Relaxed crystal structures

Ag2GaTe2I (I-4m2), relaxed in HSE06:
{"group": "I-4m2", "cell": {"a": 4.4, "c": 20.149}, "sites": [["Ga", "2a", 0, 0, 0], ["Te", "4f", 0, 0.5, 0.0757], ["Ag", "4e", 0, 0, 0.3412], ["I", "2d", 0, 0.5, 0.75]]}

Ag2GaSe2Br (I-4m2), relaxed in HSE06:
{"group": "I-4m2", "cell": {"a": 4.026, "c": 19.794}, "sites": [["Ga", "2a", 0, 0, 0], ["Se", "4f", 0, 0.5, 0.0709], ["Ag", "4e", 0, 0, 0.3427], ["Br", "2d", 0, 0.5, 0.75]]}

Ag2GaTe2Br (I-4m2), relaxed in HSE06:
{"group": "I-4m2", "cell": {"a": 4.358, "c": 19.658}, "sites": [["Ga", "2a", 0, 0, 0], ["Te", "4f", 0, 0.5, 0.0781], ["Ag", "4e", 0, 0, 0.3359], ["Br", "2d", 0, 0.5, 0.75]]}

AgGaSe2 (P-4m2), relaxed in HSE06:
{"group": "P-4m2", "cell": {"a": 3.971, "c": 6.361}, "sites": [["Ga", "1a", 0, 0, 0], ["Ag", "1c", 0.5, 0.5, 0.5], ["Se", "2g", 0, 0.5, 0.2232]]}

LaAg2GaS4 (I-42m), relaxed in HSE06:
{"group": "I-42m", "cell": {"a": 6.956, "c": 7.2}, "sites": [["La", "2a", 0, 0, 0], ["Ga", "2b", 0, 0, 0.5], ["Ag", "4d", 0, 0.5, 0.25], ["S", "8i", 0.1896, 0.1896, 0.3204]]}

LaAg2GaS4 (I222), relaxed in HSE06:
{"group": "I222", "cell": {"a": 6.88, "b": 7.045, "c": 7.216}, "sites": [["La", "2a", 0, 0, 0], ["Ga", "2c", 0, 0, 0.5], ["Ag", "4j", 0, 0.5, 0.2157], ["S", "8k", 0.1918, 0.1864, 0.3197]]}

Ag2InGaSe4 (I-4), relaxed in HSE06:
{"group": "I-4", "cell": {"a": 6.095, "c": 11.491}, "sites": [["Ag", "2a", 0, 0, 0], ["Ag", "2c", 0, 0.5, 0.25], ["Ga", "2b", 0, 0, 0.5], ["In", "2d", 0, 0.5, 0.75], ["Se", "8g", 0.2717, 0.2635, 0.1191]]}
